Relaxed structures: Pm-3m VIr3(111) on Cmc21 Si2N2O(110)

2 cells of VIr3(111) on 2 of Si2N2O(110), with [10-1] along [1-10]; the film is strained by +4.2% and −2.9% in the plane and +0.0% along its normal. The learned potential PET-MAD placed the film on the substrate, for up to three pairs of terminations. DFT then relaxed up to 6 Å on each side of the interface, with the rest of the substrate held and the rest of the film rigid, and the same atoms of each slab alone.

The interface (36 Ir, 32 N, 16 O, 32 Si and 12 V atoms), relaxed in r2SCAN+rVV10:
128
Lattice="0 5.2174 0 -9.6977 0 0 0 0 43.2" pbc="T T F"
N -8.97 2.259 6.651
N -4.121 2.259 6.651
Si -7.467 2.621 7.068
Si -2.618 2.621 7.068
O -6.883 4.103 7.178
O -2.034 4.103 7.178
N -6.517 1.462 7.81
N -1.668 1.462 7.81
Si -9.67 1.683 8.051
Si -4.821 1.683 8.051
Si -7.272 0.007 8.331
Si -2.423 0.007 8.331
N -8.953 0.19 8.619
N -4.104 0.19 8.619
O -9.477 2.77 9.286
O -4.628 2.77 9.286
Si -4.852 4.314 9.736
Si -0.003 4.314 9.736
N -6.53 4.71 9.795
N -1.681 4.71 9.795
N -8.95 4.506 11.275
N -4.102 4.506 11.275
Si -7.278 4.879 11.338
Si -2.429 4.879 11.338
O -7.019 1.174 11.869
O -2.17 1.174 11.869
N -6.524 3.775 12.429
N -1.675 3.775 12.429
Si -4.85 4.005 12.745
Si -0.001 4.005 12.745
Si -7.274 2.328 12.983
Si -2.425 2.328 12.983
N -8.948 2.558 13.299
N -4.1 2.558 13.299
O -9.443 5.16 13.86
O -4.594 5.16 13.86
Si -4.85 1.455 14.395
Si -0.001 1.455 14.395
N -6.524 1.84 14.46
N -1.675 1.84 14.46
N -8.948 1.605 15.937
N -4.1 1.605 15.937
Si -7.274 1.991 16.002
Si -2.425 1.991 16.002
O -7.019 3.503 16.537
O -2.17 3.503 16.537
N -6.524 0.887 17.098
N -1.675 0.887 17.098
Si -4.85 1.118 17.414
Si -0.001 1.118 17.414
Si -7.274 4.658 17.652
Si -2.425 4.658 17.652
N -8.948 4.888 17.968
N -4.1 4.888 17.968
O -9.443 2.272 18.528
O -4.594 2.272 18.528
Si -4.848 3.786 19.059
Si -0.002 3.786 19.058
N -6.524 4.17 19.13
N -1.677 4.164 19.133
N -8.949 3.968 20.596
N -4.096 3.955 20.596
Si -7.267 4.317 20.677
Si -2.416 4.315 20.685
O -2.121 0.597 21.233
O -6.96 0.585 21.25
N -6.521 3.2 21.765
N -1.673 3.209 21.796
Si -9.689 3.435 22.056
Si -4.842 3.423 22.051
Si -7.273 1.754 22.337
Si -2.415 1.741 22.356
N -8.963 1.958 22.516
N -4.1 1.964 22.552
O -9.351 4.572 23.204
O -4.551 4.57 23.194
Si -9.672 0.919 23.707
Si -4.841 0.912 23.716
N -1.674 1.218 23.838
N -6.51 1.368 23.844
Ir -6.66 0.025 25.683
V -1.883 0.085 25.683
V -6.642 2.534 25.652
Ir -1.777 2.588 25.66
Ir -9.118 3.946 25.704
Ir -4.271 3.922 25.709
Ir -9.005 1.366 25.839
Ir -4.185 1.285 25.857
V -0.274 2.696 27.758
Ir -7.449 3.919 27.808
Ir -2.586 3.94 27.797
V -5.124 5.19 27.775
Ir -0.204 0.018 27.875
Ir -7.382 1.311 27.901
Ir -2.533 1.338 27.893
Ir -5.056 2.652 27.879
Ir -3.436 0.022 30.043
Ir -8.285 2.629 30.05
V -8.348 0.019 30.106
Ir -5.85 1.338 30.069
Ir -1.008 1.323 30.067
V -3.498 2.633 30.114
Ir -5.89 3.948 30.057
Ir -1.033 3.929 30.051
Ir -6.745 0.026 32.24
V -1.866 0.025 32.179
Ir -9.162 1.328 32.239
Ir -4.305 1.33 32.241
V -6.715 2.634 32.179
Ir -1.896 2.635 32.24
Ir -9.154 3.938 32.241
Ir -4.313 3.936 32.239
Ir -0.297 0.024 34.434
Ir -7.569 1.334 34.434
Ir -2.72 1.32 34.432
Ir -5.146 2.633 34.434
Ir -7.569 3.929 34.432
Ir -2.72 3.942 34.434
V -5.206 0.023 34.52
V -0.357 2.632 34.52
V -8.336 0.02 36.496
Ir -3.686 0.022 36.547
Ir -8.535 2.631 36.547
V -3.487 2.629 36.496
Ir -6.014 1.313 36.565
Ir -1.162 1.34 36.565
Ir -6.011 3.949 36.565
Ir -1.165 3.922 36.565

The strained slab of Pm-3m VIr3(111) alone (36 Ir and 12 V atoms), relaxed in r2SCAN+rVV10:
48
Lattice="0 5.2174 0 -9.6977 0 0 0 0 24" pbc="T T F"
Ir -6.445 0.071 6.601
Ir -8.983 1.394 6.585
Ir -4.134 1.358 6.585
Ir -1.596 2.68 6.601
Ir -8.983 3.967 6.585
Ir -4.134 4.002 6.585
V -1.815 0.071 6.657
V -6.664 2.679 6.657
V -4.883 0.072 8.606
V -0.035 2.68 8.606
Ir -0.167 0.072 8.726
Ir -7.412 1.375 8.718
Ir -2.564 1.377 8.718
Ir -5.016 2.68 8.725
Ir -7.413 3.986 8.718
Ir -2.564 3.984 8.718
Ir -3.397 0.071 10.915
Ir -5.84 1.373 10.908
Ir -0.994 1.379 10.908
Ir -8.246 2.68 10.915
Ir -5.843 3.988 10.908
Ir -0.992 3.982 10.908
V -8.333 0.071 10.974
V -3.484 2.68 10.974
V -1.826 0.072 13.036
V -6.675 2.681 13.036
Ir -6.705 0.073 13.097
Ir -9.122 1.375 13.097
Ir -4.266 1.377 13.098
Ir -1.856 2.682 13.097
Ir -9.114 3.986 13.098
Ir -4.273 3.983 13.097
Ir -0.257 0.071 15.292
Ir -7.529 1.381 15.291
Ir -2.68 1.367 15.29
Ir -5.106 2.68 15.292
Ir -7.529 3.976 15.29
Ir -2.68 3.989 15.291
V -5.166 0.07 15.378
V -0.317 2.679 15.378
V -8.296 0.068 17.353
Ir -3.646 0.069 17.404
Ir -5.974 1.361 17.422
Ir -1.122 1.387 17.423
Ir -8.495 2.678 17.404
V -3.447 2.676 17.353
Ir -5.971 3.996 17.423
Ir -1.126 3.969 17.422
